Relaxed structures: Fm-3m Cu(110) on Pm-3m SrZrO3(110)

8 cells of Cu(110) on 3 of SrZrO3(110), with [001] along [1-11]; the film is strained by +0.4% and +0.4% in the plane and −0.1% along its normal. The learned potential PET-MAD placed the film on the substrate, for up to three pairs of terminations. DFT then relaxed up to 6 Å on each side of the interface, with the rest of the substrate held and the rest of the film rigid, and the same atoms of each slab alone.

The interface (Cu80O63Sr21Zr21), relaxed in r2SCAN+rVV10:
185
Lattice="4.1398 5.8546 0 -8.2797 5.8546 0 0 0 46.08" pbc="T T F"
O -6.205 4.827 7.054
O -2.065 4.827 7.054
O 2.075 4.827 7.054
O 0.002 2.68 7.762
O -4.138 8.534 7.762
O 0.002 8.535 7.762
Sr 0.002 0.119 7.911
Sr -4.138 5.974 7.911
Sr 0.002 5.974 7.911
Zr -2.068 3.133 7.966
Zr 2.072 3.133 7.966
Zr -2.068 8.988 7.966
O -6.208 7.019 9.125
O -2.068 7.019 9.125
O 2.071 7.019 9.125
O -2.071 4.005 9.726
O 2.069 4.005 9.726
O -2.071 9.86 9.726
O -4.139 5.761 10.844
O 0 5.761 10.844
Zr -6.21 5.888 10.803
Zr -2.07 5.888 10.803
Zr 2.07 5.888 10.803
O -4.139 11.615 10.844
Sr -4.14 3.079 11.009
Sr 0 3.079 11.009
Sr -4.14 8.934 11.009
O -2.07 1.464 12.319
O -6.21 4.391 12.319
O -2.07 4.391 12.319
O 2.07 4.391 12.319
O -6.21 7.318 12.319
O -2.07 7.318 12.319
Sr 0 0 13.783
O -4.14 2.927 13.783
Zr -2.07 2.927 13.783
O 0 2.927 13.783
Zr 2.07 2.927 13.783
Sr -4.14 5.855 13.783
Sr 0 5.855 13.783
O -4.14 8.782 13.783
Zr -2.07 8.782 13.783
O -2.07 1.464 15.246
O -6.21 4.391 15.246
O -2.07 4.391 15.246
O 2.07 4.391 15.246
O -6.21 7.318 15.246
O -2.07 7.318 15.246
O 0 0 16.71
Sr -4.14 2.927 16.71
Sr 0 2.927 16.71
Zr -6.21 5.855 16.71
O -4.14 5.855 16.71
Zr -2.07 5.855 16.71
O 0 5.855 16.71
Zr 2.07 5.855 16.71
Sr -4.14 8.782 16.71
O -2.07 1.464 18.174
O -6.21 4.391 18.174
O -2.07 4.391 18.174
O 2.07 4.391 18.174
O -6.21 7.318 18.174
O -2.07 7.318 18.174
Sr 0 0 19.637
O -4.14 2.927 19.637
Zr -2.07 2.927 19.637
O 0 2.927 19.637
Zr 2.07 2.927 19.637
Sr -4.14 5.855 19.637
Sr 0 5.855 19.637
O -4.14 8.782 19.637
Zr -2.07 8.782 19.637
O -2.07 1.464 21.101
O -6.21 4.391 21.101
O -2.07 4.391 21.101
O 2.07 4.391 21.101
O -6.21 7.318 21.101
O -2.07 7.318 21.101
Sr 0.052 2.88 22.393
Sr -0.094 8.797 22.445
O -0.006 0.064 22.524
O 0.002 6.077 22.522
Sr -4.182 8.87 22.538
O -4.13 5.671 22.648
Zr 2.051 5.85 22.584
Zr -6.204 5.854 22.617
Zr -2.066 5.861 22.575
O 1.954 4.028 23.716
O -1.611 4.164 23.801
O -2.344 10.026 23.819
O -6.111 7.156 24.23
O -2.165 7.184 24.194
O 2.143 7.027 24.258
O 0.024 8.681 25.013
Zr -2.055 2.996 25.347
Sr -0.111 5.953 25.281
Sr -4.151 11.672 25.418
Zr 2.004 3.046 25.527
Sr -4.005 6.228 25.503
Zr -1.932 9.024 25.524
O -4.152 8.902 25.672
O -0.013 2.538 25.771
O 1.902 4.912 26.176
O -2.27 4.642 26.44
O -5.836 4.924 26.467
Cu -0.101 2.046 27.841
Cu -4.222 9.05 27.834
Cu -6.324 6.345 27.909
Cu -2.222 3.533 28.076
Cu -4.41 4.75 28.062
Cu 1.935 4.865 28.051
Cu -2.119 7.721 28.061
Cu -0.13 6.369 28.203
Cu 2.004 7.128 29.112
Cu -6.314 8.469 29.089
Cu -4.247 11.451 29.115
Cu -4.25 7.007 29.161
Cu -2.274 9.92 29.23
Cu -0.118 4.14 29.269
Cu -2.222 5.605 29.304
Cu -0.113 8.5 29.255
Cu -0.099 1.916 30.376
Cu 1.963 4.862 30.435
Cu -6.326 6.296 30.419
Cu -4.3 9.235 30.371
Cu -2.184 3.376 30.5
Cu -4.28 4.834 30.47
Cu -2.2 7.775 30.521
Cu -0.104 6.307 30.56
Cu -4.269 7.043 31.699
Cu 1.971 7.037 31.698
Cu -6.329 8.499 31.665
Cu -0.121 8.507 31.744
Cu -2.204 9.966 31.723
Cu -4.251 11.435 31.685
Cu -0.113 4.089 31.75
Cu -2.194 5.572 31.761
Cu -0.111 1.901 32.945
Cu -4.27 9.233 32.947
Cu -2.19 3.364 32.99
Cu -4.263 4.847 32.982
Cu 1.96 4.841 32.967
Cu -6.329 6.316 32.964
Cu -0.107 6.302 33.007
Cu -2.197 7.772 33.002
Cu -0.118 4.108 34.243
Cu -2.188 5.572 34.243
Cu -4.258 7.036 34.243
Cu 1.952 7.036 34.243
Cu -6.328 8.499 34.243
Cu -0.118 8.499 34.243
Cu -2.188 9.963 34.243
Cu -4.258 11.426 34.243
Cu -0.118 1.912 35.476
Cu -2.188 3.376 35.476
Cu -4.258 4.839 35.476
Cu 1.952 4.839 35.476
Cu -6.328 6.303 35.476
Cu -0.118 6.303 35.476
Cu -2.188 7.767 35.476
Cu -4.258 9.23 35.476
Cu -0.116 4.106 36.707
Cu -2.186 5.57 36.707
Cu -4.256 7.034 36.707
Cu 1.954 7.034 36.707
Cu -6.326 8.497 36.707
Cu -0.116 8.497 36.707
Cu -2.186 9.961 36.707
Cu -4.256 11.425 36.707
Cu -0.117 1.908 38.003
Cu -2.187 3.372 38.003
Cu -4.257 4.835 38.003
Cu 1.953 4.835 38.003
Cu -6.327 6.299 38.003
Cu -0.117 6.299 38.003
Cu -2.187 7.763 38.003
Cu -4.257 9.226 38.003
Cu -0.118 4.103 39.129
Cu -2.188 5.567 39.129
Cu -4.258 7.03 39.129
Cu 1.951 7.03 39.129
Cu -6.328 8.494 39.129
Cu -0.118 8.494 39.129
Cu -2.188 9.958 39.129
Cu -4.258 11.421 39.129

The strained slab of Fm-3m Cu(110) alone (Cu80), relaxed in r2SCAN+rVV10:
80
Lattice="4.1398 5.8546 0 -8.2797 5.8546 0 0 0 25.6" pbc="T T F"
Cu -0.101 1.912 7.219
Cu -2.171 3.376 7.219
Cu -4.24 4.84 7.219
Cu 1.969 4.839 7.219
Cu -6.31 6.303 7.219
Cu -0.101 6.303 7.219
Cu -2.172 7.766 7.219
Cu -4.242 9.229 7.219
Cu -0.101 4.107 8.354
Cu -2.171 5.571 8.354
Cu -4.241 7.035 8.355
Cu 1.969 7.035 8.354
Cu -6.311 8.498 8.354
Cu -0.101 8.498 8.353
Cu -2.171 9.962 8.353
Cu -4.24 11.425 8.353
Cu -0.101 1.912 9.645
Cu -2.17 3.375 9.645
Cu -4.24 4.839 9.645
Cu 1.97 4.839 9.645
Cu -6.31 6.302 9.645
Cu -0.1 6.303 9.645
Cu -2.17 7.766 9.645
Cu -4.24 9.23 9.645
Cu -0.1 4.107 10.89
Cu -2.17 5.571 10.89
Cu -4.24 7.035 10.89
Cu 1.969 7.035 10.89
Cu -6.31 8.498 10.89
Cu -0.1 8.498 10.89
Cu -2.17 9.962 10.89
Cu -4.24 11.426 10.89
Cu -0.101 1.913 12.161
Cu -2.171 3.376 12.161
Cu -4.241 4.84 12.161
Cu 1.969 4.84 12.161
Cu -6.311 6.303 12.161
Cu -0.101 6.303 12.161
Cu -2.171 7.767 12.161
Cu -4.241 9.231 12.161
Cu -0.101 4.108 13.421
Cu -2.171 5.572 13.421
Cu -4.241 7.036 13.421
Cu 1.968 7.036 13.421
Cu -6.311 8.499 13.421
Cu -0.101 8.499 13.421
Cu -2.171 9.963 13.421
Cu -4.241 11.427 13.421
Cu -0.101 1.912 14.655
Cu -2.171 3.376 14.655
Cu -4.241 4.84 14.655
Cu 1.969 4.84 14.655
Cu -6.311 6.303 14.655
Cu -0.101 6.303 14.655
Cu -2.171 7.767 14.655
Cu -4.241 9.231 14.655
Cu -0.099 4.107 15.886
Cu -2.169 5.57 15.886
Cu -4.239 7.034 15.886
Cu 1.97 7.034 15.886
Cu -6.309 8.497 15.886
Cu -0.099 8.497 15.886
Cu -2.169 9.961 15.886
Cu -4.239 11.425 15.886
Cu -0.1 1.908 17.181
Cu -2.17 3.372 17.181
Cu -4.24 4.836 17.181
Cu 1.97 4.836 17.181
Cu -6.31 6.299 17.181
Cu -0.1 6.299 17.181
Cu -2.17 7.763 17.181
Cu -4.24 9.227 17.181
Cu -0.102 4.103 18.308
Cu -2.172 5.567 18.308
Cu -4.242 7.031 18.308
Cu 1.968 7.031 18.308
Cu -6.311 8.494 18.308
Cu -0.102 8.494 18.308
Cu -2.172 9.958 18.308
Cu -4.242 11.422 18.308
